Relaxed point defects in BaZnAsF (P4/nmm)

Each is one defect in a periodic cell, named by the atoms that it adds and removes. Nearby atoms may have rearranged, and its site needn't be the most stable one. Unless it was free, the lattice is the bulk crystal's, which may come from another functional.

One F vacancy (As16Ba16F15Zn16, charge +1), relaxed in r2SCAN+rVV10:
63
Lattice="-8.4299 -8.4299 0 8.4299 -8.4299 0 0 -8.4299 9.4748" pbc="T T T"
F -1.048 -15.805 0.024
F -1.051 -11.59 -0.001
F -1.058 -7.374 0.024
F 3.163 -7.375 -0.001
F -1.051 -3.16 -0.001
Ba -3.169 -11.573 1.543
Ba 1.067 -11.604 1.542
Ba 5.261 -11.604 1.542
Ba 1.067 -3.143 1.541
Ba 1.07 -7.374 1.561
Ba 5.255 -7.373 1.561
Ba 0.954 -15.802 1.684
Ba -3.062 -7.373 1.684
As 3.17 -13.717 3.244
As -5.264 -9.459 3.245
As -1.063 -17.912 3.263
As -5.264 -13.683 3.263
As -1.062 -13.688 3.269
As -1.033 -9.484 3.265
As 3.168 -9.494 3.264
As -1.035 -5.26 3.264
Zn -1.058 -20.017 4.74
Zn 1.049 -17.906 4.729
Zn -3.165 -13.688 4.725
Zn 1.058 -13.704 4.729
Zn 5.285 -13.709 4.731
Zn -5.278 -11.568 4.734
Zn -1.057 -11.586 4.744
Zn 3.167 -11.613 4.733
Zn -3.149 -9.48 4.724
Zn 1.067 -9.495 4.725
Zn 5.272 -9.489 4.724
Zn 3.157 -7.372 4.736
Zn 1.062 -5.265 4.722
Zn -1.077 -15.8 4.761
Zn 3.159 -15.804 4.754
Zn -1.031 -7.374 4.763
As 1.043 -20.009 6.203
As -3.185 -15.806 6.227
As 1.04 -15.806 6.209
As 5.279 -15.81 6.207
As -3.16 -11.573 6.204
As 1.049 -11.607 6.204
As 5.275 -11.608 6.205
As 1.078 -7.379 6.228
Ba -5.266 -18.014 7.784
Ba -5.267 -13.596 7.782
Ba -1.037 -22.138 7.927
Ba -1.069 -17.902 7.928
Ba 3.161 -17.898 7.908
Ba -1.069 -13.707 7.927
Ba 3.163 -13.713 7.908
Ba -1.037 -9.473 7.929
F 3.165 -20.025 9.449
F 1.164 -22.233 9.468
F -3.155 -22.122 9.47
F 1.05 -17.916 9.47
F 5.274 -17.915 9.47
F -7.265 -17.804 9.471
F -3.268 -17.804 9.471
F -3.268 -13.805 9.468
F 1.051 -13.692 9.469
F 3.165 -11.587 9.45

One As vacancy (As15Ba16F16Zn16, charge +3), relaxed in r2SCAN+rVV10:
63
Lattice="-8.4299 -8.4299 0 8.4299 -8.4299 0 0 -8.4299 9.4748" pbc="T T T"
F -1.057 -15.808 0.027
F -3.157 -13.682 0.009
F 1.055 -13.691 0.023
F -5.251 -11.586 0.01
F -1.065 -11.594 0.008
F 3.179 -11.596 0.01
F -7.375 -9.49 0.022
F -3.162 -9.498 0.005
F 5.274 -9.501 0.007
F -5.257 -7.378 0.024
F -3.162 -5.254 0.008
F -1.066 -3.158 0.008
Ba 1.056 -11.545 1.5
Ba -3.112 -7.377 1.499
Ba 1.057 -7.376 1.534
Ba 5.225 -7.376 1.496
Ba 1.057 -3.205 1.498
Ba 1.059 -15.805 1.575
Ba -3.157 -11.588 1.575
Ba 5.272 -11.593 1.577
As -1.028 -17.882 3.331
As -5.262 -13.696 3.258
As -1.032 -13.723 3.331
As 3.14 -13.729 3.332
As -5.284 -9.456 3.338
As -1.049 -9.483 3.258
As 3.176 -9.489 3.255
As -1.053 -5.258 3.258
Zn 1.061 -18.241 4.565
Zn -1.381 -15.801 4.573
Zn 3.48 -15.806 4.583
Zn 1.055 -13.381 4.569
Zn 1.065 -9.461 4.694
Zn -1.03 -7.37 4.701
Zn 3.139 -7.379 4.707
Zn 1.056 -5.295 4.7
Zn -3.211 -13.668 4.768
Zn 5.322 -13.668 4.763
Zn -5.24 -11.65 4.791
Zn 7.344 -11.638 4.79
Zn -1.081 -11.533 4.788
Zn 3.193 -11.54 4.788
Zn -3.103 -9.512 4.77
Zn 5.226 -9.518 4.769
As 1.051 -20.013 6.241
As -3.149 -15.808 6.244
As 5.258 -15.805 6.248
As -3.16 -11.595 6.245
As 1.054 -11.6 6.24
As 5.268 -11.593 6.248
As 1.054 -7.38 6.198
Ba -1.039 -22.147 7.942
Ba -1.1 -17.961 7.917
Ba 3.214 -17.962 7.918
Ba -5.281 -17.899 7.938
Ba -5.281 -13.717 7.94
Ba -1.1 -13.653 7.918
Ba 3.214 -13.651 7.919
Ba -1.037 -9.467 7.939
F 1.058 -17.873 9.374
F -1.01 -15.807 9.379
F 3.123 -15.807 9.379
F 1.057 -13.738 9.376

One Ba vacancy (As16Ba15F16Zn16, charge -2), relaxed in r2SCAN+rVV10:
63
Lattice="-8.4299 -8.4299 0 8.4299 -8.4299 0 0 -8.4299 9.4748" pbc="T T T"
F -3.171 -13.677 0.016
F -5.247 -11.603 0.02
F -1.071 -11.577 0.017
F 3.184 -11.576 0.018
F -3.145 -9.502 0.014
F 1.056 -9.494 0.022
F 5.258 -9.501 0.011
F -1.064 -7.375 0.031
F 3.177 -7.376 0.029
F 1.056 -5.253 0.026
F -3.145 -5.247 0.016
F -1.07 -3.171 0.015
Ba 1.055 -11.692 1.558
Ba -3.157 -11.586 1.583
Ba 5.274 -11.587 1.582
Ba -3.261 -7.377 1.563
Ba 1.058 -7.375 1.589
Ba 5.375 -7.377 1.56
Ba 1.055 -3.055 1.562
As -1.046 -17.903 3.26
As -5.257 -13.693 3.26
As -1.049 -13.702 3.265
As 3.163 -13.7 3.263
As -5.257 -9.484 3.263
As -1.048 -9.485 3.266
As 3.171 -9.485 3.258
As -1.057 -5.258 3.262
Zn -1.069 -19.994 4.744
Zn 1.063 -17.881 4.686
Zn -5.25 -15.809 4.742
Zn -1.025 -15.807 4.72
Zn 3.129 -15.805 4.717
Zn -7.37 -13.678 4.713
Zn -3.139 -13.692 4.731
Zn 1.056 -13.733 4.692
Zn 5.25 -13.682 4.732
Zn 3.174 -11.611 4.745
Zn -3.167 -9.499 4.732
Zn 1.064 -9.503 4.723
Zn 5.293 -9.499 4.727
Zn -1.072 -7.367 4.744
Zn -5.254 -11.571 4.754
Zn -1.065 -11.613 4.755
As 1.051 -20.002 6.198
As -3.143 -15.812 6.203
As 1.052 -15.808 6.237
As 5.249 -15.804 6.202
As -3.162 -11.597 6.25
As 1.057 -11.614 6.203
As 5.266 -11.589 6.248
As 1.056 -7.374 6.173
Ba -1.031 -22.147 7.936
Ba -5.282 -17.895 7.935
Ba -1.059 -17.917 7.929
Ba 3.17 -17.917 7.927
Ba -5.285 -13.718 7.94
Ba -1.058 -13.694 7.93
Ba 3.17 -13.693 7.93
Ba -1.034 -9.463 7.931
F 1.057 -21.976 9.334
F -5.109 -15.807 9.334
F 7.225 -15.807 9.331
F 1.056 -9.637 9.327

One interstitial As atom (As17Ba16F16Zn16, charge +1), loosely relaxed in r2SCAN+rVV10:
65
Lattice="-8.4299 -8.4299 0 8.4299 -8.4299 0 0 -8.4299 9.4748" pbc="T T T"
F -3.194 -9.474 0.045
F -5.29 -7.356 0.029
F -1.111 -7.365 0.042
F -3.168 -5.3 0.043
F 1.036 -5.217 0.037
F -1.026 -3.157 0.038
F 1.028 -1.04 0.01
F -5.275 -11.552 0.054
Ba 0.852 -15.627 1.228
Ba -3.082 -11.662 1.503
Ba 5.249 -11.564 1.512
Ba 1.065 -11.514 1.515
Ba 1.033 -7.36 1.545
Ba 5.195 -7.385 1.517
Ba 1.071 -3.095 1.643
Ba -3.231 -7.397 1.652
As -1.266 -17.895 3.246
As -1.059 -13.686 3.238
As 3.143 -13.468 3.244
As 3.12 -9.431 3.226
As -1.051 -5.258 3.232
As -5.282 -13.788 3.254
As -0.96 -9.468 3.254
As -4.82 -9.973 3.421
As 2.104 -16.771 3.782
Zn -1.164 -15.773 4.702
Zn -3.162 -13.717 4.726
Zn 1.028 -13.581 4.681
Zn 5.329 -13.551 4.687
Zn -1.049 -11.584 4.736
Zn 7.256 -11.643 4.727
Zn 3.135 -11.447 4.713
Zn 1.083 -9.458 4.722
Zn 5.144 -9.456 4.725
Zn -1.001 -7.358 4.731
Zn 3.137 -7.4 4.713
Zn 1.038 -5.323 4.724
Zn -2.911 -9.483 4.835
Zn 0.5 -18.124 4.905
Zn -5.281 -11.873 4.867
Zn 3.391 -15.192 4.958
As 1.084 -15.821 6.099
As 1.032 -20.061 6.222
As -3.177 -15.801 6.228
As 5.332 -15.795 6.218
As 1.046 -11.579 6.22
As 5.227 -11.55 6.237
As 1.055 -7.376 6.247
As -3.12 -11.641 6.262
Ba -1.101 -22.082 7.81
Ba 3.167 -17.914 7.822
Ba -5.281 -17.896 7.93
Ba -5.223 -13.692 7.908
Ba -1.063 -9.533 7.897
Ba -1.118 -17.879 7.957
Ba -1.071 -13.69 7.961
Ba 3.132 -13.629 7.975
F 1.026 -21.964 9.318
F 7.203 -15.784 9.31
F -1.041 -20.003 9.427
F 3.159 -19.987 9.428
F 1.049 -17.863 9.4
F 5.236 -17.908 9.422
F 3.113 -15.802 9.41
F 5.258 -13.707 9.431

One interstitial As atom (As17Ba16F16Zn16, charge +3), loosely relaxed in r2SCAN+rVV10:
65
Lattice="-8.4299 -8.4299 0 8.4299 -8.4299 0 0 -8.4299 9.4748" pbc="T T T"
F -5.261 -7.369 0.007
F 3.168 -11.641 0.063
F 0.911 -9.448 0.069
F 5.417 -9.449 0.081
F 3.167 -7.142 0.123
Ba 1.03 -15.71 1.477
Ba -3.134 -11.56 1.471
Ba 1.016 -11.599 1.538
Ba 5.315 -11.604 1.543
Ba -3.131 -7.293 1.49
Ba 0.963 -7.288 1.509
Ba 5.368 -7.286 1.512
Ba 1.033 -3.135 1.47
As -5.265 -13.831 3.035
As -1.121 -17.842 3.129
As -0.982 -9.412 3.14
As 3.17 -9.442 3.118
As -1.058 -13.628 3.25
As 3.161 -13.599 3.179
As -5.274 -9.393 3.199
As -1.045 -5.197 3.252
Zn 0.782 -17.668 4.549
Zn -3.149 -13.806 4.609
Zn -1.006 -11.501 4.63
Zn 3.165 -11.504 4.631
Zn 7.35 -11.489 4.636
Zn 1.117 -9.449 4.643
Zn 5.226 -9.442 4.642
Zn -2.862 -9.281 4.6
Zn 1.049 -5.383 4.606
Zn -1.09 -15.726 4.735
Zn 3.169 -15.546 4.681
Zn 1.071 -13.645 4.687
Zn 5.263 -13.64 4.686
Zn -5.266 -12.233 4.683
Zn 3.159 -7.435 4.655
Zn -1.021 -7.299 4.737
As 3.145 -18.373 5.528
As 1.149 -19.985 6.074
As 1.036 -11.551 6.141
As -3.25 -11.541 6.074
As 5.292 -11.544 6.135
As -3.183 -15.783 6.159
As 1.084 -15.804 6.168
As 5.246 -15.799 6.17
As 1.078 -7.357 6.159
Ba -1.047 -22.085 7.825
Ba -1.047 -13.657 7.828
Ba -5.266 -17.886 7.88
Ba -1.08 -17.871 7.879
Ba -5.266 -13.704 7.942
Ba 3.165 -13.618 7.87
Ba -1.014 -9.441 7.889
Ba 3.168 -17.784 8.446
F -1.024 -24.165 9.371
F 1.033 -22.076 9.389
F -1.045 -19.996 9.384
F -1.078 -15.741 9.371
F -3.129 -13.654 9.393
F 1.031 -13.646 9.377
F 5.303 -13.645 9.378
F -1.054 -11.57 9.385
F -5.263 -19.971 9.452
F -7.358 -17.858 9.459
F -3.169 -17.858 9.454

One interstitial As atom (As17Ba16F16Zn16, charge -1), loosely relaxed in r2SCAN+rVV10:
65
Lattice="-8.4299 -8.4299 0 8.4299 -8.4299 0 0 -8.4299 9.4748" pbc="T T T"
F -3.09 -13.744 0.133
F -5.314 -11.52 0.136
F 3.265 -7.394 0.129
F 1.041 -5.162 0.132
Ba 1.3 -15.568 1.23
Ba 5.069 -11.777 1.258
Ba 1.031 -11.523 1.531
Ba -3.095 -7.395 1.535
Ba -3.144 -11.57 1.583
Ba 1.089 -7.344 1.574
Ba 5.426 -7.482 1.705
Ba 0.951 -3.002 1.708
As -1.027 -9.453 3.208
As -0.243 -17.056 3.297
As -5.243 -13.675 3.256
As 3.183 -13.678 3.269
As -0.982 -13.531 3.28
As 6.631 -10.26 3.269
As 3.03 -9.501 3.271
As -5.091 -9.419 3.278
As -1.076 -5.385 3.273
Zn -3.106 -13.65 4.685
Zn -5.217 -11.533 4.702
Zn -1.024 -11.486 4.695
Zn -3.057 -9.452 4.705
Zn 1.006 -9.465 4.711
Zn -1.034 -7.424 4.698
Zn 3.154 -7.383 4.699
Zn 1.05 -5.268 4.685
Zn 3.212 -15.754 4.774
Zn 5.265 -13.707 4.76
Zn 1.109 -13.649 4.767
Zn 3.152 -11.595 4.769
Zn 1.349 -17.786 4.902
Zn -0.945 -15.493 4.932
Zn 7.318 -11.84 4.912
Zn 5.025 -9.559 4.88
As 1.047 -19.947 6.142
As -3.104 -15.832 6.138
As 5.315 -15.8 6.228
As -3.13 -11.568 6.206
As 1.055 -11.547 6.228
As 1.073 -7.35 6.21
As 1.198 -15.664 6.392
As 5.178 -11.683 6.371
Ba -5.24 -13.672 7.671
Ba -1.029 -17.891 7.844
Ba -1.094 -22.102 7.904
Ba -5.241 -17.958 7.898
Ba 3.197 -17.832 7.903
Ba -0.966 -13.665 7.914
Ba -1.031 -9.464 7.904
Ba 3.192 -13.667 8.121
F 1.09 -21.935 9.265
F 3.022 -20.012 9.272
F -5.068 -15.777 9.265
F -3.153 -13.83 9.273
F -1.002 -24.203 9.443
F -7.34 -17.862 9.439
F -3.12 -17.918 9.448
F 1.063 -17.859 9.444
F -1.061 -19.977 9.455
F 5.28 -17.918 9.45
F -1 -15.797 9.453
F -1.061 -11.577 9.457

One interstitial As atom (As17Ba16F16Zn16, charge +2, atomic moments summing to 0.6 μB), loosely relaxed in r2SCAN+rVV10:
65
Lattice="-8.4299 -8.4299 0 8.4299 -8.4299 0 0 -8.4299 9.4748" pbc="T T T"
F 3.168 -11.584 0.008
F 0.957 -9.437 0.01
F 5.377 -9.439 0.021
F -5.262 -7.354 0.009
F 3.166 -7.187 0.086
Ba 1.016 -15.704 1.48
Ba 1.025 -11.563 1.517
Ba 5.306 -11.567 1.521
Ba -3.145 -11.542 1.519
Ba -3.116 -7.28 1.491
Ba 0.982 -7.314 1.507
Ba 5.348 -7.314 1.507
Ba 1.048 -3.112 1.524
As -5.267 -13.858 3.043
As 3.166 -9.447 3.145
As -5.274 -9.235 3.114
As -1.109 -17.843 3.166
As -1.035 -13.638 3.204
As 3.163 -13.567 3.168
As -1.001 -9.42 3.175
As -1.062 -5.208 3.214
Zn 0.797 -17.666 4.614
Zn -3.083 -13.801 4.629
Zn -0.975 -11.533 4.64
Zn 3.162 -11.501 4.64
Zn 7.309 -11.525 4.636
Zn -2.913 -9.277 4.638
Zn 1 -5.373 4.63
Zn -1.076 -15.707 4.736
Zn 3.17 -15.557 4.65
Zn 1.08 -13.626 4.681
Zn 5.253 -13.63 4.682
Zn 1.106 -9.442 4.672
Zn 5.225 -9.441 4.674
Zn 3.162 -7.431 4.664
Zn -1.031 -7.295 4.735
Zn -5.237 -12.393 4.778
As -5.312 -10.166 5.299
As 1.025 -20.041 6.093
As -3.116 -11.607 6.105
As -3.175 -15.782 6.171
As 5.256 -15.752 6.168
As 1.076 -15.745 6.164
As 1.06 -11.54 6.154
As 5.273 -11.54 6.15
As 1.074 -7.355 6.173
Ba -1.08 -22.082 7.852
Ba -5.263 -17.875 7.889
Ba -1.084 -17.871 7.872
Ba -1.018 -13.653 7.859
Ba 3.167 -13.617 7.883
Ba -1.014 -9.442 7.874
Ba -5.261 -13.699 7.957
Ba 3.174 -17.763 8.259
F -3.146 -22.062 9.421
F 1.028 -22.062 9.391
F -1.068 -19.98 9.41
F -1.066 -15.753 9.38
F 7.394 -15.747 9.376
F -3.126 -13.64 9.4
F 1.051 -13.631 9.423
F -1.027 -11.551 9.415
F -5.263 -19.963 9.468
F -7.365 -17.857 9.455
F -3.163 -17.856 9.455

One interstitial Ba atom (As16Ba17F16Zn16, charge +2), relaxed in r2SCAN+rVV10:
65
Lattice="-8.4299 -8.4299 0 8.4299 -8.4299 0 0 -8.4299 9.4748" pbc="T T T"
F -3.199 -13.669 0.08
F -5.244 -11.624 0.082
F -1.076 -11.554 0.084
F 3.188 -11.557 0.084
F -3.124 -9.502 0.079
F 1.056 -9.461 0.077
F 5.234 -9.509 0.078
F -1.03 -7.375 0.078
F 3.139 -7.375 0.076
F 1.054 -5.287 0.075
F -3.121 -5.247 0.079
F -1.073 -3.197 0.08
Ba 1.058 -11.547 1.636
Ba -3.113 -7.374 1.639
Ba 5.226 -7.374 1.629
Ba 1.058 -3.2 1.633
Ba -3.159 -11.587 1.663
Ba 5.272 -11.591 1.659
Ba 1.055 -7.374 1.662
Ba 1.072 -15.811 2.639
As -5.256 -13.69 3.305
As -1.059 -9.487 3.31
As 3.173 -9.483 3.306
As -1.058 -5.258 3.31
As -1.073 -17.939 3.376
As -1.07 -13.673 3.376
As 3.192 -13.662 3.378
As -5.235 -9.516 3.38
Zn -5.199 -15.798 4.738
Zn -7.37 -13.636 4.722
Zn 1.059 -9.542 4.72
Zn -1.107 -7.371 4.742
Zn -1.052 -20.041 4.801
Zn -3.181 -17.906 4.783
Zn -3.179 -13.714 4.784
Zn 5.295 -13.702 4.784
Zn -5.28 -11.618 4.801
Zn -1.04 -11.568 4.797
Zn 3.151 -11.557 4.802
Zn -3.134 -9.469 4.787
Zn 1.066 -18.055 4.895
Zn -1.176 -15.81 4.915
Zn 3.295 -15.799 4.929
Zn 1.067 -13.57 4.896
As 1.066 -7.378 6.036
As 1.059 -15.811 6.192
As -3.162 -11.596 6.227
As 5.264 -11.587 6.23
As 1.052 -20.059 6.311
As -3.195 -15.809 6.316
As 5.312 -15.804 6.32
As 1.055 -11.558 6.307
Ba -1.253 -21.928 7.876
Ba -5.076 -18.098 7.885
Ba -5.07 -13.51 7.882
Ba -1.248 -9.681 7.874
Ba -1.023 -17.885 8
Ba 3.136 -17.889 8
Ba -1.022 -13.726 7.997
Ba 3.134 -13.723 7.999
Ba -7.396 -15.795 8.955
F 7.078 -15.806 9.348
F 1.059 -21.836 9.354
F -5.009 -15.805 9.397
F 1.059 -9.755 9.365

One interstitial Zn atom (As16Ba16F16Zn17, charge +2), relaxed in r2SCAN+rVV10:
65
Lattice="-8.4299 -8.4299 0 8.4299 -8.4299 0 0 -8.4299 9.4748" pbc="T T T"
F -3.188 -13.664 0.031
F -5.266 -11.578 0.012
F -1.098 -11.599 0.032
F 3.191 -11.595 0.034
F -3.195 -9.492 0.01
F 5.29 -9.494 0.006
F -3.147 -5.238 0.032
F -1.07 -3.149 0.007
Ba 1.051 -15.755 1.038
Ba 1.045 -11.561 1.528
Ba -3.152 -7.368 1.535
Ba 1.045 -7.367 1.529
Ba 5.251 -7.368 1.528
Ba 1.044 -3.15 1.52
Ba -3.185 -11.563 1.586
Ba 5.285 -11.565 1.583
As -5.29 -13.665 3.246
As -1.031 -13.726 3.22
As 3.139 -13.711 3.214
As 3.17 -9.445 3.246
As -0.938 -17.796 3.299
As -5.411 -9.363 3.294
As -1.076 -9.442 3.255
As -1.036 -5.242 3.256
Zn 1.016 -16.208 3.985
Zn -3.169 -17.87 4.717
Zn -3.188 -13.697 4.684
Zn 5.285 -13.695 4.682
Zn 1.057 -13.634 4.685
Zn -1.046 -11.58 4.682
Zn 3.15 -11.578 4.682
Zn 1.056 -9.492 4.729
Zn -3.18 -9.434 4.707
Zn 3.121 -7.362 4.749
Zn 1.058 -5.368 4.738
Zn -1.281 -15.689 4.839
Zn 3.333 -15.684 4.834
Zn 7.397 -11.656 4.78
Zn -5.3 -11.649 4.769
Zn -1.033 -7.364 4.763
Zn 1.053 -18.359 4.934
As -3.172 -11.582 6.123
As 5.272 -11.579 6.131
As 5.299 -15.798 6.248
As 1.053 -11.645 6.176
As 1.053 -20.213 6.345
As -3.227 -15.801 6.254
As 1.048 -7.429 6.253
As 1.047 -15.854 6.354
Ba -5.24 -17.985 7.834
Ba -1.095 -9.557 7.827
Ba -1.145 -22.097 7.883
Ba -1.096 -17.943 7.949
Ba 3.191 -17.942 7.948
Ba -5.189 -13.668 7.889
Ba -1.071 -13.675 7.928
Ba 3.165 -13.671 7.93
F 1.046 -21.991 9.311
F -5.157 -15.83 9.334
F 7.261 -15.832 9.327
F 1.044 -9.565 9.325
F 1.047 -17.909 9.444
F -1.064 -15.802 9.452
F 3.159 -15.801 9.452
F 1.047 -13.687 9.454

One interstitial Zn atom (As16Ba16F16Zn17, charge +1, atomic moments summing to 0.5 μB), loosely relaxed in r2SCAN+rVV10:
65
Lattice="-8.4299 -8.4299 0 8.4299 -8.4299 0 0 -8.4299 9.4748" pbc="T T T"
F -3.19 -13.675 0.032
F -5.267 -11.576 0.011
F -1.092 -11.591 0.026
F 3.183 -11.586 0.028
F -3.183 -9.49 0.008
F 5.279 -9.491 0.005
F -3.146 -5.245 0.033
F -1.07 -3.145 0.008
Ba 1.05 -15.742 1.063
Ba 1.045 -11.569 1.548
Ba -3.163 -7.373 1.548
Ba 1.048 -7.375 1.529
Ba 5.261 -7.375 1.544
Ba 1.046 -3.153 1.527
Ba -3.184 -11.572 1.581
Ba 5.278 -11.571 1.58
As -5.287 -13.705 3.243
As -1.038 -13.69 3.235
As 3.142 -13.681 3.234
As -1.04 -5.277 3.246
As -0.969 -17.889 3.311
As -5.366 -9.456 3.311
As -1.085 -9.453 3.255
As 3.172 -9.451 3.254
Zn 1.029 -16.254 3.915
Zn -3.163 -17.885 4.73
Zn -3.176 -13.681 4.686
Zn 5.279 -13.679 4.683
Zn 1.054 -13.64 4.726
Zn -5.274 -11.668 4.74
Zn 7.371 -11.665 4.744
Zn -1.052 -11.575 4.689
Zn 3.15 -11.571 4.692
Zn -3.178 -9.458 4.734
Zn 1.046 -9.462 4.737
Zn -1.038 -7.371 4.741
Zn 3.126 -7.365 4.74
Zn 1.051 -5.351 4.736
Zn -1.236 -15.687 4.81
Zn 3.305 -15.683 4.806
Zn 1.06 -18.392 4.888
As -3.206 -15.792 6.237
As 5.288 -15.79 6.232
As -3.171 -11.585 6.165
As 1.048 -11.578 6.181
As 5.269 -11.578 6.165
As 1.049 -20.205 6.338
As 1.042 -15.793 6.325
As 1.045 -7.392 6.253
Ba -5.236 -17.971 7.841
Ba -1.101 -9.541 7.834
Ba -1.152 -22.094 7.881
Ba -1.082 -17.928 7.938
Ba 3.177 -17.926 7.938
Ba -5.186 -13.661 7.888
Ba -1.067 -13.669 7.929
Ba 3.161 -13.668 7.929
F 1.045 -21.978 9.305
F -5.152 -15.821 9.341
F 7.254 -15.822 9.334
F 1.044 -9.562 9.33
F 1.046 -17.914 9.451
F -1.069 -15.799 9.462
F 3.165 -15.798 9.462
F 1.046 -13.689 9.458

F in place of one As atom (As15Ba16F17Zn16, charge +2), loosely relaxed in r2SCAN+rVV10:
64
Lattice="-8.4299 -8.4299 0 8.4299 -8.4299 0 0 -8.4299 9.4748" pbc="T T T"
F -1.062 -15.808 0.021
F 1.054 -13.689 0.015
F 3.171 -11.582 -0.001
F -7.376 -9.491 0.014
F -5.257 -7.378 0.019
Ba 1.055 -11.561 1.52
Ba -3.13 -7.376 1.522
Ba 5.243 -7.376 1.525
Ba 1.054 -3.191 1.515
Ba 1.055 -15.805 1.553
Ba -3.159 -11.587 1.556
Ba 5.272 -11.596 1.558
Ba 1.055 -7.376 1.576
As -1.031 -17.882 3.332
As -5.26 -13.69 3.265
As -1.025 -13.724 3.326
As 3.137 -13.735 3.328
As -5.299 -9.45 3.333
As -1.055 -9.486 3.268
As 3.173 -9.489 3.271
As -1.058 -5.257 3.271
Zn 1.05 -18.09 4.64
Zn 1.056 -13.534 4.646
Zn -1.196 -15.799 4.672
Zn 3.3 -15.805 4.676
Zn 1.059 -9.477 4.714
Zn -1.057 -7.372 4.727
Zn 3.158 -7.372 4.731
Zn 1.058 -5.275 4.713
Zn -3.187 -13.679 4.756
Zn 5.3 -13.682 4.766
Zn -5.25 -11.627 4.785
Zn -1.077 -11.552 4.785
Zn 3.181 -11.563 4.785
Zn 7.349 -11.621 4.79
Zn -3.13 -9.504 4.757
Zn 5.241 -9.506 4.772
F 1.027 -15.771 5.968
As 1.051 -19.998 6.235
As -3.128 -15.806 6.237
As 5.235 -15.811 6.242
As -3.162 -11.592 6.246
As 1.051 -11.616 6.234
As 1.049 -7.376 6.203
As 5.265 -11.595 6.253
Ba -1.046 -22.141 7.936
Ba -5.274 -17.905 7.934
Ba -1.053 -17.911 7.901
Ba 3.162 -17.916 7.902
Ba -5.274 -13.711 7.934
Ba -1.05 -13.705 7.9
Ba 3.161 -13.698 7.901
Ba -1.046 -9.474 7.935
F 1.055 -17.873 9.424
F -1.013 -15.809 9.432
F 3.125 -15.807 9.43
F 1.056 -13.74 9.426
F -1.06 -20.009 9.471
F -3.148 -17.919 9.47
F 5.256 -17.923 9.473
F -3.147 -13.693 9.47
F 5.255 -13.691 9.472
F -1.061 -11.605 9.469
F 3.171 -11.603 9.473

F in place of one Ba atom (As16Ba15F17Zn16, charge -3), relaxed in r2SCAN+rVV10:
64
Lattice="-8.4299 -8.4299 0 8.4299 -8.4299 0 0 -8.4299 9.4748" pbc="T T T"
F -5.18 -11.635 0.014
F -1.052 -11.603 0.004
F 3.25 -11.554 0.006
F -3.093 -9.495 0.039
F 1.117 -9.482 0.007
F -3.098 -5.262 0.039
F 1.118 -5.289 0.018
F -1.048 -3.156 0.01
F -1.043 -7.385 0.05
F -0.822 -15.811 0.226
F -3.114 -13.551 0.23
F 5.322 -9.622 0.21
F 3.074 -7.392 0.259
Ba 1.09 -11.679 1.519
Ba 1.097 -3.089 1.532
Ba -3.23 -7.38 1.615
Ba 5.435 -7.375 1.6
Ba 5.312 -11.645 1.662
Ba -3.118 -11.539 1.669
Ba 1.026 -7.389 1.666
As 3.146 -13.663 3.209
As -5.287 -9.528 3.214
As -0.963 -9.543 3.238
As -0.97 -5.223 3.231
As -1.006 -17.928 3.305
As -5.228 -13.697 3.322
As -1.009 -13.689 3.314
As 3.207 -9.502 3.316
Zn 3.089 -15.809 4.579
Zn 5.286 -13.652 4.616
Zn -3.141 -9.546 4.611
Zn -0.985 -7.382 4.644
Zn 1.094 -17.922 4.736
Zn -0.973 -15.807 4.741
Zn 1.097 -13.712 4.735
Zn -1.01 -20.01 4.797
Zn -3.092 -17.942 4.774
Zn -5.204 -15.818 4.785
Zn -7.34 -13.668 4.778
Zn -3.094 -13.679 4.776
Zn -5.242 -11.562 4.796
Zn -1.004 -11.613 4.812
Zn 3.189 -11.633 4.791
Zn 1.096 -9.538 4.777
As 5.282 -15.819 5.819
As -3.086 -15.81 6.239
As 1.125 -15.816 6.243
As 1.079 -7.388 6.194
As 1.09 -20.013 6.281
As -3.119 -11.557 6.271
As 1.1 -11.618 6.283
As 5.31 -11.636 6.266
Ba -0.997 -17.933 7.946
Ba -5.23 -17.919 7.957
Ba 3.339 -17.791 8.018
Ba 3.342 -13.829 8.035
Ba -5.235 -13.711 7.953
Ba -0.996 -13.692 7.954
Ba -1.096 -22.3 8.058
Ba -1.076 -9.329 8.061
F 5.291 -15.772 8.516
F 1.087 -21.962 9.291
F -5.059 -15.813 9.349
F 1.098 -9.681 9.295

F in place of one Zn atom (As16Ba16F17Zn15, charge -1), loosely relaxed in r2SCAN+rVV10:
64
Lattice="-8.4299 -8.4299 0 8.4299 -8.4299 0 0 -8.4299 9.4748" pbc="T T T"
F -1.054 -15.815 0.032
F 1.05 -13.724 0.039
F -7.405 -9.486 0.039
F -3.134 -9.489 0.038
F -1.052 -7.384 0.032
F 3.16 -7.407 0.036
F -3.159 -5.292 0.04
F 1.06 -5.313 0.006
F 5.263 -5.314 0.005
F -5.271 -7.363 0.057
Ba 1.016 -11.572 1.519
Ba 5.307 -11.567 1.519
Ba -3.158 -11.637 1.564
Ba -3.161 -7.41 1.644
Ba 1.036 -7.406 1.583
Ba 5.285 -7.409 1.581
Ba 1.053 -3.205 1.569
Ba 1.052 -15.837 1.651
F 3.163 -15.441 3.056
As -1.058 -17.932 3.3
As -5.269 -13.84 3.284
As -1.045 -13.703 3.297
As 3.164 -13.335 3.328
As -5.268 -9.772 3.258
As 3.164 -9.592 3.319
As -1.052 -9.503 3.295
As -1.064 -5.274 3.3
Zn 1.196 -17.824 4.718
Zn -3.151 -13.716 4.749
Zn -3.3 -9.39 4.718
Zn -1.039 -20.021 4.755
Zn -3.126 -17.902 4.775
Zn -5.27 -15.856 4.806
Zn -1.056 -15.807 4.806
Zn 1.127 -13.671 4.769
Zn 5.197 -13.675 4.779
Zn -5.27 -11.731 4.758
Zn -1.073 -11.587 4.754
Zn 1.021 -9.474 4.765
Zn -1.06 -7.378 4.806
Zn 1.049 -5.287 4.752
Zn 3.165 -11.417 5.04
As 1.035 -15.761 6.149
As 1.052 -20.029 6.229
As -3.196 -15.806 6.247
As 5.287 -15.762 6.155
As -3.162 -11.597 6.229
As 1.089 -7.381 6.244
As 1.024 -11.552 6.303
As 5.302 -11.554 6.312
Ba 3.162 -17.864 7.824
Ba -1.052 -22.163 7.915
Ba -1.033 -17.876 7.901
Ba 3.163 -13.769 7.878
Ba -5.27 -13.697 7.949
Ba -1.054 -13.732 7.918
Ba -1.076 -9.448 7.901
Ba -5.269 -17.897 8.01
F -1.065 -20.02 9.442
F 3.161 -19.977 9.449
F 5.248 -17.897 9.45
F -1.036 -11.592 9.447
F 1.072 -17.897 9.45
F 3.161 -11.652 9.462
